Relaxed structures from a DFT study of the Σ3 (441)/(225)[1-10] asymmetric tilt grain boundary in CsCl-type NiAl

They can include metastable forms and reference structures, such as a clean host or a free molecule. Learned potentials proposed many of the starting structures, and made any amorphous part.

One form of the boundary (52 Al and 52 Ni atoms), relaxed in r2SCAN:
104
Lattice="4.05 0 0 2.025 11.6327 -0.001 0 0.2879 26.5799" pbc="T T T"
Al 1.012 5.816 0
Ni 3.037 4.401 0.27
Al 1.012 3.002 0.497
Ni 3.037 1.581 0.753
Al 1.012 0.176 1.024
Ni 5.062 10.408 1.227
Al 3.037 8.984 1.503
Ni 5.062 7.579 1.758
Al 3.037 6.192 1.956
Ni 1.012 4.762 2.281
Al 3.037 3.352 2.485
Ni 1.012 1.98 2.757
Al 3.037 0.518 3
Ni 3.037 10.723 3.279
Al 5.062 9.335 3.44
Ni 3.037 7.882 3.802
Al 5.062 6.491 4.031
Ni 3.037 5.155 4.089
Ni 3.037 2.303 4.649
Al 1.012 3.762 4.688
Al 1.012 0.916 4.946
Ni 5.062 11.008 5.246
Ni 5.062 8.318 5.57
Al 3.037 9.615 5.557
Al 3.037 6.734 6.145
Ni 3.037 4.123 6.282
Al 3.037 1.144 6.85
Ni 1.012 2.523 6.983
Ni 3.037 11.476 7.047
Al 1.012 4.949 7.293
Al 5.062 9.929 7.633
Ni 5.062 7.309 7.71
Al 3.037 3.204 8.432
Ni 3.037 5.666 8.498
Al 3.037 8.098 8.73
Al 1.012 1.287 9.134
Ni 3.037 10.426 9.201
Ni 1.012 3.799 9.603
Al 5.062 6.278 9.84
Ni 5.062 8.792 9.977
Al 5.062 11.25 10.247
Ni 3.037 2.064 10.576
Al 3.037 4.564 10.811
Ni 3.037 7.028 11.015
Al 3.037 9.46 11.337
Ni 1.012 0.32 11.467
Al 1.012 2.762 11.802
Ni 1.012 5.23 12.065
Al 5.062 7.722 12.272
Ni 5.062 10.188 12.542
Al 3.037 1.001 12.804
Ni 3.037 3.48 13.023
Al 3.037 5.959 13.29
Ni 3.037 8.438 13.557
Al 3.037 10.918 13.776
Ni 1.012 1.731 14.038
Al 1.012 4.196 14.307
Ni 5.062 6.688 14.515
Al 5.062 9.156 14.778
Ni 5.062 11.598 15.113
Al 3.037 2.458 15.243
Ni 3.037 4.89 15.565
Al 3.037 7.355 15.769
Ni 3.037 9.855 16.004
Al 1.012 0.668 16.332
Ni 1.012 3.126 16.603
Al 1.012 5.64 16.74
Ni 5.062 8.119 16.977
Ni 3.037 1.493 17.379
Al 5.062 10.631 17.446
Al 3.037 3.82 17.85
Ni 3.037 6.252 18.082
Al 3.037 8.715 18.148
Al 1.012 1.989 18.947
Ni 1.012 4.61 18.87
Al 5.062 6.97 19.287
Ni 3.037 0.442 19.533
Ni 5.062 9.395 19.597
Al 3.037 10.775 19.73
Ni 3.037 7.795 20.297
Al 3.037 5.185 20.435
Al 3.037 2.303 21.023
Ni 1.012 3.6 21.01
Ni 1.012 0.91 21.334
Al 5.062 11.002 21.634
Al 5.062 8.157 21.892
Ni 3.037 9.615 21.931
Al 1.012 5.427 22.549
Ni 3.037 6.763 22.491
Ni 3.037 4.036 22.778
Al 1.012 2.583 23.14
Ni 3.037 1.195 23.301
Al 3.037 11.4 23.58
Ni 5.062 9.938 23.823
Al 3.037 8.566 24.094
Ni 5.062 7.156 24.299
Al 3.037 5.727 24.624
Ni 1.012 4.339 24.822
Al 3.037 2.934 25.077
Ni 1.012 1.51 25.352
Al 5.062 11.742 25.556
Ni 3.037 10.337 25.827
Al 5.062 8.916 26.083
Ni 3.037 7.517 26.31

One form of the boundary (100 Al and 100 Ni atoms), relaxed in r2SCAN:
200
Lattice="8.0999 0 -0.0009 2.025 11.6327 -0.003 0.0219 5.6565 25.7618" pbc="T T T"
Ni 6.071 0.006 0.007
Ni 4.051 11.621 -0.005
Al 2.025 10.174 0.29
Al 6.075 10.198 0.252
Ni 4.053 8.787 0.507
Ni 8.097 8.789 0.521
Al 2.026 7.386 0.711
Al 6.077 7.403 0.738
Ni 4.058 5.989 1.059
Ni 8.101 5.981 1.077
Al 2.03 4.597 1.217
Al 6.076 4.6 1.231
Ni 4.055 3.241 1.515
Ni 8.102 3.233 1.532
Al 2.045 1.774 1.722
Al 6.062 1.786 1.738
Ni 8.1 0.431 1.889
Ni 6.08 11.959 2.016
Al 4.064 10.552 2.196
Al 8.094 10.553 2.2
Ni 2.03 9.044 2.542
Ni 6.081 9.089 2.616
Al 4.061 7.718 2.811
Al 8.1 7.718 2.817
Ni 2.032 6.358 2.87
Ni 6.081 6.367 2.895
Ni 2.027 3.531 3.38
Ni 6.083 3.565 3.417
Al 4.053 4.993 3.497
Al 8.109 4.991 3.502
Al 4.057 2.175 3.709
Al 8.105 2.16 3.712
Al 2.032 11.006 3.972
Ni 4.108 12.282 3.964
Ni 8.055 12.276 3.965
Al 6.08 10.82 4.318
Ni 4 9.556 4.37
Ni 8.163 9.556 4.373
Al 2.031 7.837 4.949
Al 6.083 7.946 4.964
Ni 2.032 5.295 5.074
Ni 6.084 5.337 5.109
Al 2.03 2.379 5.618
Al 6.086 2.364 5.611
Ni 4.054 3.735 5.805
Ni 8.113 3.707 5.802
Ni 2.036 12.618 5.801
Ni 6.08 12.687 5.811
Ni 2.033 10.026 5.974
Al 8.16 6.14 6.178
Al 4.005 6.151 6.175
Al 4.127 11.161 6.429
Al 8.038 11.159 6.427
Ni 4.044 8.526 6.555
Ni 8.123 8.522 6.556
Al 6.084 4.386 7.247
Al 2.035 4.449 7.261
Ni 6.084 6.864 7.304
Al 6.084 9.244 7.591
Al 4.049 2.42 7.92
Al 8.118 2.385 7.912
Al 2.032 8.889 7.887
Ni 2.036 11.478 7.992
Ni 6.079 11.57 7.995
Ni 4.071 4.869 8.478
Ni 8.099 4.852 8.47
Al 8.109 7.349 8.693
Al 4.061 7.353 8.692
Ni 4.077 9.907 8.847
Ni 8.089 9.916 8.844
Al 8.115 12.372 9.04
Al 4.053 12.355 9.073
Ni 2.031 3.171 9.385
Ni 6.088 3.2 9.377
Al 2.029 5.648 9.676
Al 6.09 5.675 9.662
Ni 6.085 8.134 9.848
Ni 2.034 8.054 10.061
Al 2.037 10.554 10.174
Al 6.079 10.583 10.158
Ni 2.026 13.065 10.236
Ni 6.092 13.087 10.242
Al 4.059 3.863 10.663
Al 8.11 3.861 10.662
Ni 4.053 6.318 10.926
Ni 8.116 6.337 10.945
Al 4.08 8.814 11.13
Al 8.088 8.833 11.123
Ni 8.105 11.316 11.315
Ni 4.059 11.271 11.373
Al 4.057 13.73 11.609
Al 8.111 13.759 11.602
Ni 2.031 4.541 11.914
Ni 6.088 4.596 11.895
Al 6.085 7.058 12.135
Al 2.034 7.001 12.22
Ni 2.047 9.479 12.391
Ni 6.072 9.527 12.391
Al 2.033 12.005 12.573
Al 6.085 12.017 12.576
Ni 6.084 14.458 12.879
Ni 10.134 14.458 12.878
Al 4.059 5.266 13.188
Al 8.111 5.278 13.19
Ni 4.072 7.757 13.372
Ni 8.097 7.804 13.373
Al 8.109 10.283 13.543
Al 4.059 10.225 13.628
Ni 8.113 12.742 13.849
Ni 4.056 12.687 13.868
Al 2.033 3.524 14.161
Al 6.086 3.554 14.154
Ni 2.038 5.967 14.448
Ni 6.085 6.012 14.391
Al 2.056 8.45 14.64
Al 6.064 8.469 14.633
Ni 2.027 10.946 14.818
Ni 6.09 10.965 14.837
Al 2.034 13.422 15.102
Al 6.085 13.42 15.1
Ni 4.051 4.196 15.521
Ni 8.118 4.218 15.527
Al 4.065 6.7 15.605
Al 8.107 6.729 15.589
Ni 8.11 9.229 15.702
Ni 4.058 9.149 15.916
Al 4.054 11.608 16.101
Al 8.115 11.635 16.087
Ni 4.056 14.084 16.387
Ni 8.113 14.112 16.378
Al 2.029 4.911 16.723
Al 6.091 4.928 16.69
Ni 2.055 7.367 16.919
Ni 6.067 7.377 16.917
Al 2.035 9.934 17.07
Al 6.083 9.93 17.072
Ni 2.045 12.431 17.293
Ni 6.073 12.414 17.285
Ni 4.064 5.713 17.768
Ni 8.107 5.805 17.771
Al 6.095 14.863 17.844
Al 8.112 8.394 17.877
Al 2.026 14.898 17.851
Al 4.06 8.039 18.172
Ni 4.06 10.42 18.459
Al 8.109 12.834 18.502
Al 4.059 12.897 18.516
Ni 2.021 8.761 19.207
Ni 6.1 8.757 19.208
Al 2.106 6.124 19.336
Al 6.017 6.122 19.334
Al 1.983 11.143 19.585
Al 6.139 11.133 19.588
Ni 8.111 7.257 19.789
Ni 4.063 4.596 19.952
Ni 8.108 4.665 19.962
Ni 6.09 13.548 19.958
Ni 2.031 13.576 19.961
Al 8.114 14.905 20.145
Al 4.058 14.919 20.152
Ni 4.06 11.946 20.654
Ni 8.112 11.988 20.69
Al 4.061 9.337 20.799
Al 8.113 9.446 20.814
Al 4.064 6.463 21.446
Ni 1.981 7.727 21.39
Ni 6.144 7.727 21.393
Ni 2.089 5.007 21.798
Ni 6.036 5.001 21.799
Al 8.112 6.277 21.791
Al 2.039 15.123 22.051
Al 6.087 15.109 22.054
Al 2.034 12.292 22.261
Al 6.091 12.29 22.266
Ni 4.061 13.718 22.346
Ni 8.117 13.752 22.383
Al 2.043 9.565 22.946
Ni 4.063 10.916 22.868
Ni 8.112 10.925 22.893
Al 6.083 9.565 22.952
Ni 4.063 8.194 23.147
Ni 8.113 8.239 23.221
Al 2.05 6.73 23.564
Al 6.08 6.731 23.567
Ni 4.064 5.324 23.747
Ni 2.044 16.852 23.874
Al 4.082 15.497 24.025
Al 8.099 15.51 24.041
Ni 2.041 14.05 24.231
Ni 6.089 14.042 24.249
Al 4.068 12.683 24.533
Al 8.114 12.686 24.546
Ni 2.043 11.302 24.686
Ni 6.086 11.294 24.704
Al 4.067 9.88 25.025
Al 8.117 9.897 25.052
Ni 2.047 8.495 25.242
Ni 6.09 8.496 25.256
Al 4.069 7.085 25.512
Al 8.119 7.11 25.474

One form of the boundary (51 Al and 51 Ni atoms), relaxed in r2SCAN:
102
Lattice="4.05 0 0 2.025 11.6327 -0.0059 0 -4.6617 26.1414" pbc="T T T"
Al 1.012 5.816 0
Ni 3.037 4.411 0.298
Al 1.012 3.031 0.478
Ni 3.037 1.622 0.787
Al 1.012 0.163 0.986
Ni 5.062 10.394 1.22
Al 3.037 8.966 1.485
Ni 5.062 7.56 1.775
Al 3.037 6.191 1.957
Ni 1.012 4.744 2.314
Al 3.037 3.336 2.593
Ni 1.012 1.976 2.663
Al 3.037 0.54 2.986
Ni 3.037 10.711 3.211
Al 5.062 9.348 3.436
Ni 3.037 7.903 3.796
Ni 3.037 5.209 4.101
Al 5.062 6.507 4.057
Al 1.012 3.704 4.671
Al 1.012 0.882 4.779
Ni 3.037 -0.571 5.237
Al 3.037 9.664 5.535
Ni 5.062 8.364 5.575
Al 3.037 1.622 6.222
Ni 3.037 4.111 6.233
Al 3.037 6.768 6.152
Ni 1.012 -0.02 6.958
Ni 1.012 2.582 6.959
Al 5.062 4.96 7.262
Al 5.062 9.888 7.593
Ni 5.062 7.309 7.717
Ni 3.037 0.553 8.322
Al 3.037 3.124 8.406
Ni 3.037 5.652 8.512
Al 3.037 8.118 8.741
Ni 1.012 -1.117 9.16
Al 1.012 1.37 9.277
Ni 1.012 3.859 9.562
Al 5.062 6.29 9.847
Ni 5.062 8.788 9.975
Al 3.037 -0.434 10.421
Ni 3.037 2.038 10.613
Al 3.037 4.543 10.811
Ni 3.037 7.019 11.017
Al 3.037 9.464 11.326
Ni 1.012 0.314 11.613
Al 1.012 2.777 11.811
Ni 5.062 5.23 12.073
Al 5.062 7.715 12.281
Ni 3.037 -1.472 12.602
Al 3.037 1.001 12.867
Ni 3.037 3.479 13.07
Al 3.037 5.956 13.272
Ni 3.037 8.43 13.537
Al 1.012 -0.758 13.858
Ni 1.012 1.728 14.066
Al 5.062 4.181 14.328
Ni 5.062 6.644 14.526
Al 3.037 -2.507 14.814
Ni 3.037 -0.062 15.122
Al 3.037 2.415 15.328
Ni 3.037 4.92 15.526
Al 3.037 7.391 15.718
Ni 1.012 -1.83 16.164
Al 1.012 0.668 16.292
Ni 5.062 3.099 16.577
Al 5.062 5.587 16.862
Ni 5.062 8.075 16.979
Al 3.037 -1.16 17.398
Ni 3.037 1.306 17.627
Al 3.037 3.834 17.733
Ni 3.037 6.405 17.817
Ni 1.012 -0.351 18.422
Al 1.012 -2.93 18.546
Al 1.012 1.998 18.877
Ni 5.062 4.375 19.18
Ni 5.062 6.978 19.181
Ni 3.037 2.847 19.906
Al 3.037 5.336 19.917
Al 3.037 0.19 19.987
Al 3.037 -2.706 20.604
Ni 1.012 -1.407 20.564
Ni 3.037 7.528 20.902
Al 5.062 6.076 21.36
Al 5.062 3.254 21.468
Ni 3.037 1.749 22.038
Al 1.012 0.451 22.082
Ni 3.037 -0.945 22.343
Al 1.012 -2.39 22.703
Ni 3.037 -3.753 22.928
Al 3.037 6.418 23.153
Al 3.037 3.622 23.546
Ni 5.062 4.982 23.476
Ni 5.062 2.214 23.825
Al 3.037 0.766 24.182
Ni 1.012 -0.602 24.364
Al 3.037 -2.008 24.654
Ni 1.012 -3.436 24.919
Al 5.062 6.794 25.153
Ni 3.037 5.336 25.352
Al 5.062 3.927 25.661
Ni 3.037 2.546 25.841
